Relaxed crystal structures

PbBi2Nb2O9 (Cmc21), relaxed in HSE06:
{"group": "Cmc2_1", "cell": {"a": 25.08, "b": 5.595, "c": 5.672}, "sites": [["Pb", "4a", 0, 0.2458, 0], ["Bi", "8b", 0.2005, 0.2769, 0.0778], ["Nb", "8b", 0.0837, 0.2501, 0.4763], ["O", "4a", 0, 0.2164, 0.4243], ["O", "8b", 0.0712, 0.4926, 0.6974], ["O", "8b", 0.0836, 0.0132, 0.1798], ["O", "8b", 0.1563, 0.3013, 0.4323], ["O", "8b", 0.2504, 0.022, 0.2651]]}

SrBi2Nb2O9 (Cmc21), relaxed in HSE06:
{"group": "Cmc2_1", "cell": {"a": 25.08, "b": 5.565, "c": 5.605}, "sites": [["Sr", "4a", 0, 0.251, 0], ["Bi", "8b", 0.1999, 0.2177, 0.0955], ["Nb", "8b", 0.0825, 0.25, 0.4991], ["O", "4a", 0, 0.2955, 0.4628], ["O", "8b", 0.0669, 0.0159, 0.7343], ["O", "8b", 0.0835, 0.4817, 0.2041], ["O", "8b", 0.155, 0.1839, 0.461], ["O", "8b", 0.251, 0.4738, 0.2906]]}
